Relaxed point defects in Lu2ScY2Ge3 (R-3m)

Each is one defect in a periodic cell, named by the atoms that it adds and removes. Nearby atoms may have rearranged, and its site needn't be the most stable one. Unless it was free, the lattice is the bulk crystal's, which may come from another functional.

One interstitial N atom (Ge18Lu12NSc6Y12), relaxed in r2SCAN with the lattice free:
49
Lattice="-7.1639 4.1361 6.2581 -7.1639 -4.1361 -6.2581 0 -8.2721 6.2581" pbc="T T T"
N -7.159 -4.138 -6.238
Y -7.159 -6.17 -1.63
Y -8.918 -3.123 -1.63
Y -5.4 -3.123 -1.63
Ge -7.159 -9.224 -1.545
Ge -11.564 -1.595 -1.545
Ge -2.755 -1.595 -1.545
Lu -9.516 -8.329 0.02
Lu -4.802 -8.329 0.02
Lu -11.966 -4.084 0.02
Lu -2.352 -4.084 0.02
Lu -9.61 -0.002 0.02
Lu -4.709 -0.002 0.02
Sc -7.159 -10.577 1.381
Sc -12.735 -0.919 1.381
Sc -1.583 -0.919 1.381
Ge -7.159 -7.48 1.577
Ge -11.477 -6.631 1.55
Ge -2.841 -6.631 1.55
Y -8.906 -5.147 1.551
Y -5.412 -5.147 1.551
Ge -10.054 -2.467 1.577
Ge -4.265 -2.467 1.577
Y -7.159 -2.121 1.551
Ge -7.159 0.847 1.55
Lu -9.541 -8.264 3.15
Lu -4.777 -8.264 3.15
Lu -11.923 -4.138 3.15
Lu -2.396 -4.138 3.15
Lu -9.541 -0.013 3.15
Lu -4.777 -0.013 3.15
Ge -7.159 -9.124 4.749
Y -7.159 -6.156 4.748
Ge -10.054 -5.809 4.722
Ge -4.265 -5.809 4.722
Y -8.906 -3.13 4.748
Y -5.412 -3.13 4.748
Ge -11.477 -1.646 4.749
Ge -2.841 -1.646 4.749
Ge -7.159 -0.796 4.722
Sc -12.735 -7.358 4.918
Sc -1.583 -7.358 4.918
Sc -7.159 2.301 4.918
Ge -11.564 -6.681 7.844
Ge -2.755 -6.681 7.844
Ge -7.159 0.948 7.844
Y -8.918 -5.154 7.929
Y -5.4 -5.154 7.929
Y -7.159 -2.107 7.929
